Relaxed structures from a DFT study of P on N's site at the prismatic stacking fault on (11-20) in GaN (P63mc)

They can include metastable forms and reference structures, such as a clean host or a free molecule. Learned potentials proposed many of the starting structures, and made any amorphous part.

A guest at one site (Ga120N119P), relaxed in r2SCAN:
240
Lattice="10.3685 0 0 0 11.0286 0 -2.5921 0 24.0629" pbc="T T T"
Ga 0.042 0.917 0.731
P 3.245 0.92 0.731
Ga 5.458 0.917 0.731
N 8.439 0.919 0.731
N 0.64 4.589 0.731
Ga 2.593 4.577 0.731
N 5.808 4.582 0.731
Ga 7.762 4.598 0.731
Ga -0.004 6.428 0.731
N 3.223 6.418 0.731
Ga 5.176 6.423 0.731
N 8.41 6.435 0.731
Ga 2.507 9.874 0.731
N 0.574 10.054 0.731
N 5.904 10.059 0.731
Ga 7.841 10.08 0.731
Ga -0.017 3.706 2.335
Ga 5.187 3.669 2.337
N 8.413 3.704 2.329
N 0.635 7.332 2.333
N 5.817 7.338 2.327
Ga 7.767 7.343 2.329
Ga 5.187 9.182 2.318
N 8.414 9.176 2.349
N 0.573 1.86 2.372
N 5.904 1.857 2.367
Ga 7.841 1.851 2.351
N 3.229 3.739 2.379
Ga 2.589 7.298 2.352
N 3.229 9.118 2.361
Ga -0.016 9.166 2.351
Ga 2.506 1.951 2.532
Ga 5.187 0.927 3.923
N 8.413 0.91 3.946
N 0.634 4.6 3.936
N 5.818 4.595 3.93
Ga 7.767 4.601 3.929
Ga -0.012 6.433 3.933
Ga 5.183 6.433 3.928
N 8.407 6.437 3.927
N 0.641 10.106 3.922
Ga 2.594 10.111 3.921
N 5.808 10.109 3.915
Ga 7.762 10.108 3.925
Ga -0.017 0.908 3.954
N 3.229 0.928 4.006
Ga 2.587 4.628 3.969
N 3.233 6.441 3.959
N 0.635 1.838 5.535
N 5.817 1.838 5.526
Ga 7.767 1.843 5.525
Ga -0.007 3.674 5.523
N 3.226 3.682 5.542
Ga 5.18 3.675 5.522
N 8.409 3.68 5.518
N 0.632 7.355 5.52
Ga 2.586 7.372 5.531
N 5.819 7.356 5.518
Ga 7.77 7.36 5.517
Ga -0.005 9.192 5.519
N 3.225 9.204 5.526
Ga 5.176 9.193 5.514
N 8.409 9.197 5.518
Ga 2.588 1.845 5.58
Ga -0.012 0.91 7.115
N 3.23 0.927 7.149
Ga 5.178 0.91 7.11
N 8.408 0.93 7.114
N 0.633 4.593 7.111
Ga 2.583 4.617 7.118
N 5.818 4.593 7.11
Ga 7.767 4.611 7.102
Ga -0.01 6.426 7.104
N 3.225 6.449 7.116
Ga 5.176 6.427 7.103
N 8.409 6.444 7.107
N 0.633 10.106 7.109
Ga 2.584 10.127 7.111
N 5.818 10.105 7.106
Ga 7.767 10.124 7.103
N 0.643 1.84 8.695
N 5.83 1.84 8.693
Ga 2.586 1.865 8.726
Ga 7.771 1.862 8.706
Ga -0.006 3.663 8.705
N 3.237 3.687 8.698
Ga 5.18 3.663 8.704
N 8.42 3.685 8.688
N 0.644 7.353 8.688
Ga 2.588 7.378 8.709
N 5.829 7.353 8.688
Ga 7.772 7.375 8.701
Ga -0.005 9.175 8.703
N 3.237 9.199 8.693
Ga 5.18 9.176 8.702
N 8.42 9.198 8.687
Ga 7.778 4.587 10.248
Ga 0.002 6.454 10.248
Ga 5.187 6.454 10.249
Ga 7.778 10.098 10.248
Ga 0.001 0.937 10.251
Ga 5.187 0.938 10.252
N 3.247 0.98 10.266
N 8.429 0.978 10.254
N 0.653 4.546 10.252
N 5.838 4.546 10.253
Ga 2.594 4.589 10.254
N 3.246 6.496 10.257
N 8.429 6.495 10.252
N 0.654 10.057 10.252
Ga 2.595 10.1 10.253
N 5.837 10.058 10.252
Ga 2.595 0.935 12.105
Ga 7.778 0.936 12.098
N 0.654 0.977 12.093
N 5.838 0.977 12.097
N 3.246 4.546 12.098
N 8.429 4.544 12.094
Ga 0.002 4.587 12.097
Ga 5.187 4.587 12.099
N 0.653 6.495 12.094
Ga 2.595 6.454 12.102
N 5.838 6.495 12.096
Ga 7.778 6.453 12.098
Ga 0.002 10.097 12.098
N 3.246 10.055 12.099
Ga 5.186 10.098 12.099
N 8.43 10.056 12.094
Ga -0.006 1.862 13.637
Ga 5.18 1.861 13.644
Ga 2.588 3.662 13.645
Ga 7.771 3.662 13.642
Ga -0.005 7.376 13.643
Ga 5.18 7.376 13.646
Ga 2.587 9.174 13.648
Ga 7.771 9.175 13.644
N 3.237 1.839 13.661
N 8.42 1.839 13.656
N 0.644 3.684 13.655
N 5.828 3.684 13.659
N 3.237 7.353 13.662
N 8.42 7.352 13.659
N 0.644 9.198 13.658
N 5.829 9.198 13.66
N 0.634 0.929 15.224
Ga 2.584 0.911 15.242
N 5.817 0.929 15.236
Ga 7.766 0.91 15.238
Ga -0.009 4.613 15.236
N 3.226 4.593 15.238
Ga 5.175 4.611 15.243
N 8.409 4.593 15.235
N 0.634 6.445 15.234
Ga 2.584 6.425 15.245
N 5.817 6.444 15.239
Ga 7.767 6.425 15.242
Ga -0.009 10.126 15.239
N 3.225 10.106 15.241
Ga 5.175 10.125 15.244
N 8.409 10.106 15.237
Ga -0.007 1.847 16.804
N 3.227 1.841 16.823
Ga 5.178 1.846 16.824
N 8.409 1.841 16.818
N 0.634 3.684 16.816
Ga 2.587 3.677 16.826
N 5.817 3.683 16.826
Ga 7.77 3.678 16.824
Ga -0.006 7.36 16.821
N 3.226 7.354 16.828
Ga 5.178 7.359 16.829
N 8.409 7.354 16.825
N 0.633 9.195 16.821
Ga 2.586 9.19 16.829
N 5.817 9.196 16.827
Ga 7.77 9.19 16.826
N 0.638 0.919 18.377
Ga 2.588 0.92 18.411
N 5.816 0.922 18.411
Ga 7.767 0.92 18.405
N -1.96 4.599 18.413
Ga -0.007 4.606 18.403
N 3.226 4.599 18.416
Ga 5.178 4.6 18.418
N 0.633 6.441 18.41
Ga 2.586 6.437 18.419
N 5.817 6.437 18.419
Ga 7.769 6.436 18.416
N -1.96 10.112 18.415
Ga -0.006 10.115 18.41
N 3.226 10.111 18.42
Ga 5.178 10.113 18.418
Ga -0.005 1.841 19.945
N -1.957 1.84 19.99
N 3.225 1.84 20.001
Ga 5.174 1.84 20
N 0.633 3.678 19.984
Ga 2.587 3.677 20.004
N 5.817 3.676 20.008
Ga 7.769 3.676 20.002
N -1.96 7.357 20.005
Ga -0.006 7.368 19.995
N 3.226 7.358 20.009
Ga 5.178 7.357 20.008
N 0.633 9.201 20.001
Ga 2.583 9.195 20.012
N 5.817 9.194 20.008
Ga 7.771 9.194 20.006
N 0.637 0.926 21.519
Ga 2.595 0.927 21.603
N 5.821 0.908 21.579
Ga 7.76 0.908 21.57
N -1.958 4.601 21.588
Ga -0.005 4.626 21.556
N 3.226 4.596 21.595
Ga 5.175 4.599 21.596
N 0.641 6.439 21.566
Ga 2.591 6.433 21.597
N 5.815 6.435 21.598
Ga 7.765 6.433 21.592
N -1.952 10.107 21.602
Ga 0.002 10.11 21.604
N 3.216 10.11 21.61
Ga 5.169 10.106 21.6
Ga -0.086 1.95 22.993
N 0.636 3.738 23.146
N -2.019 1.86 23.153
N 3.312 1.857 23.159
Ga 5.249 1.851 23.174
Ga 2.595 3.669 23.189
N 5.821 3.704 23.196
Ga 7.76 3.706 23.189
N -1.958 7.332 23.192
Ga -0.003 7.298 23.174
N 3.225 7.338 23.198
Ga 5.175 7.342 23.196
N 0.637 9.118 23.164
Ga 2.595 9.182 23.208
N 5.821 9.175 23.176
Ga 7.76 9.166 23.174

A guest at one site (Ga120N119P), relaxed in r2SCAN:
240
Lattice="10.3685 0 0 0 11.0286 0 -2.5921 0 24.0629" pbc="T T T"
Ga 5.186 0.91 0.727
Ga 5.186 6.425 0.746
Ga -0.018 6.462 0.745
N 8.412 6.46 0.738
N 0.634 10.088 0.742
N 5.816 10.094 0.736
Ga 7.766 10.098 0.738
N 3.228 0.845 0.77
Ga -0.017 0.893 0.76
N 8.412 0.903 0.758
N 0.572 4.616 0.781
N 5.903 4.613 0.776
Ga 7.84 4.607 0.76
N 3.227 6.494 0.788
Ga 2.588 10.054 0.761
Ga 2.505 4.706 0.942
N 0.639 1.834 2.332
Ga 2.593 1.838 2.33
N 5.807 1.837 2.325
Ga 7.76 1.834 2.334
Ga 5.186 3.684 2.332
N 0.633 7.357 2.346
N 5.817 7.352 2.34
Ga 7.766 7.356 2.338
Ga -0.012 9.189 2.342
Ga 5.182 9.189 2.337
N 8.406 9.192 2.337
Ga -0.018 3.664 2.364
N 3.228 3.683 2.416
N 8.412 3.665 2.355
Ga 2.586 7.383 2.378
N 3.232 9.195 2.368
Ga -0.006 0.921 3.928
N 3.224 0.93 3.934
Ga 5.175 0.922 3.923
N 8.408 0.923 3.926
N 0.634 4.595 3.943
N 5.816 4.595 3.934
Ga 7.766 4.597 3.934
Ga -0.008 6.432 3.932
N 3.225 6.436 3.95
Ga 5.178 6.433 3.931
N 8.408 6.434 3.926
N 0.631 10.113 3.928
Ga 2.585 10.126 3.94
N 5.818 10.114 3.926
Ga 7.769 10.115 3.926
Ga 2.587 4.599 3.989
N 0.632 1.839 5.52
Ga 2.586 1.845 5.525
N 5.817 1.837 5.516
Ga 7.769 1.843 5.517
Ga -0.01 3.675 5.529
Ga 5.18 3.675 5.525
N 8.407 3.681 5.524
N 0.632 7.354 5.521
Ga 2.585 7.364 5.532
N 5.817 7.354 5.52
Ga 7.77 7.358 5.517
Ga -0.007 9.191 5.518
N 3.225 9.2 5.526
Ga 5.178 9.192 5.517
N 8.409 9.196 5.517
N 3.229 3.677 5.559
Ga -0.01 0.91 7.103
N 3.225 0.929 7.113
Ga 5.175 0.91 7.101
N 8.409 0.929 7.106
N 0.632 4.593 7.114
Ga 2.582 4.613 7.125
N 5.818 4.593 7.112
Ga 7.766 4.611 7.106
Ga -0.01 6.426 7.104
N 3.225 6.446 7.117
Ga 5.175 6.426 7.104
N 8.409 6.445 7.107
N 0.632 10.106 7.107
Ga 2.583 10.126 7.108
N 5.817 10.106 7.107
Ga 7.767 10.125 7.101
N 0.644 1.838 8.686
N 5.828 1.838 8.686
Ga 2.587 1.861 8.705
Ga 7.771 1.86 8.7
Ga -0.007 3.66 8.704
N 3.237 3.683 8.7
Ga 5.18 3.661 8.704
N 8.42 3.683 8.688
N 0.644 7.354 8.686
Ga 2.587 7.378 8.708
N 5.828 7.353 8.688
Ga 7.771 7.376 8.7
Ga -0.006 9.176 8.7
N 3.236 9.2 8.69
Ga 5.179 9.176 8.701
N 8.42 9.199 8.685
Ga 0.002 0.937 10.246
Ga 5.186 0.937 10.247
N 8.429 0.979 10.25
N 0.653 4.545 10.248
Ga 7.777 4.586 10.246
Ga 0.001 6.454 10.245
Ga 5.186 6.453 10.248
N 8.429 6.494 10.249
N 0.653 10.058 10.249
Ga 2.594 10.1 10.249
Ga 7.778 10.099 10.245
N 3.245 0.979 10.253
N 5.837 4.545 10.252
Ga 2.594 4.586 10.254
N 3.245 6.495 10.255
N 5.837 10.058 10.251
Ga 2.594 0.936 12.099
Ga 7.778 0.936 12.096
N 0.653 0.977 12.091
N 5.837 0.978 12.093
N 3.246 4.545 12.096
N 8.429 4.543 12.09
Ga 0.001 4.584 12.09
Ga 5.186 4.585 12.097
N 0.653 6.494 12.09
Ga 2.594 6.453 12.099
N 5.837 6.493 12.094
Ga 7.778 6.452 12.095
Ga 0.002 10.098 12.094
N 3.245 10.057 12.095
Ga 5.186 10.098 12.097
N 8.429 10.056 12.092
Ga -0.005 1.86 13.639
Ga 5.179 1.86 13.643
N 0.645 3.682 13.643
Ga 2.587 3.66 13.642
Ga 7.77 3.659 13.637
Ga -0.006 7.377 13.636
Ga 5.179 7.375 13.643
Ga 2.587 9.175 13.644
Ga 7.771 9.175 13.641
N 3.236 1.837 13.659
N 8.42 1.837 13.656
N 5.828 3.682 13.655
N 3.236 7.353 13.658
N 8.42 7.353 13.655
N 0.644 9.198 13.653
N 5.828 9.198 13.658
N 0.633 0.928 15.231
Ga 2.583 0.91 15.243
N 5.817 0.929 15.237
Ga 7.766 0.909 15.24
Ga -0.01 4.613 15.218
N 3.226 4.592 15.233
Ga 5.175 4.611 15.238
N 8.408 4.592 15.228
N 0.633 6.445 15.226
Ga 2.583 6.425 15.241
N 5.817 6.444 15.237
Ga 7.766 6.425 15.238
Ga -0.01 10.126 15.235
N 3.225 10.105 15.238
Ga 5.175 10.124 15.242
N 8.409 10.105 15.235
Ga -0.006 1.844 16.818
N 3.225 1.837 16.828
Ga 5.177 1.843 16.827
N 8.408 1.838 16.823
N 0.637 3.677 16.785
Ga 2.588 3.674 16.82
N 5.815 3.68 16.819
Ga 7.766 3.674 16.814
Ga -0.007 7.364 16.812
N 3.225 7.354 16.824
Ga 5.178 7.358 16.827
N 8.408 7.353 16.821
N 0.633 9.199 16.818
Ga 2.586 9.192 16.827
N 5.817 9.195 16.826
Ga 7.769 9.19 16.825
N 0.632 0.929 18.41
Ga 2.582 0.922 18.421
N 5.816 0.922 18.417
Ga 7.77 0.92 18.415
N -1.958 4.595 18.4
Ga -0.006 4.598 18.355
N 3.224 4.595 18.411
Ga 5.173 4.597 18.41
N 0.632 6.435 18.394
Ga 2.586 6.433 18.413
N 5.816 6.433 18.417
Ga 7.768 6.431 18.411
N -1.961 10.112 18.415
Ga -0.007 10.125 18.404
N 3.226 10.113 18.418
Ga 5.177 10.114 18.417
N 0.636 3.683 19.928
N -1.953 1.834 20.011
Ga 0.001 1.837 20.014
N 3.214 1.837 20.019
Ga 5.168 1.834 20.009
Ga 2.594 3.683 20.012
N 5.82 3.664 19.988
Ga 7.758 3.664 19.98
N -1.959 7.357 19.997
Ga -0.006 7.382 19.966
N 3.225 7.352 20.004
Ga 5.174 7.355 20.005
N 0.64 9.195 19.975
Ga 2.59 9.189 20.006
N 5.814 9.191 20.006
Ga 7.764 9.189 20.001
Ga -0.087 4.706 21.402
N 0.635 0.845 21.574
Ga 2.594 0.909 21.617
N 5.82 0.903 21.585
Ga 7.759 0.893 21.583
N -2.02 4.616 21.562
N 3.311 4.613 21.568
Ga 5.248 4.607 21.584
Ga 2.594 6.425 21.598
N 0.635 6.494 21.556
N 5.82 6.46 21.605
Ga 7.758 6.462 21.599
N -1.959 10.088 21.601
Ga -0.005 10.053 21.583
N 3.223 10.094 21.608
Ga 5.174 10.098 21.605
Ga -0.086 1.601 23.203
N -2.019 1.781 23.203
N 3.311 1.787 23.203
Ga 5.248 1.807 23.203
P 0.652 3.676 23.203
Ga 2.865 3.673 23.203
N 5.845 3.675 23.203
Ga 7.818 3.673 23.203
N -1.953 7.345 23.203
Ga 0 7.333 23.203
N 3.215 7.338 23.203
Ga 5.169 7.354 23.203
N 0.629 9.174 23.203
Ga 2.582 9.179 23.203
N 5.816 9.191 23.203
Ga 7.771 9.184 23.203
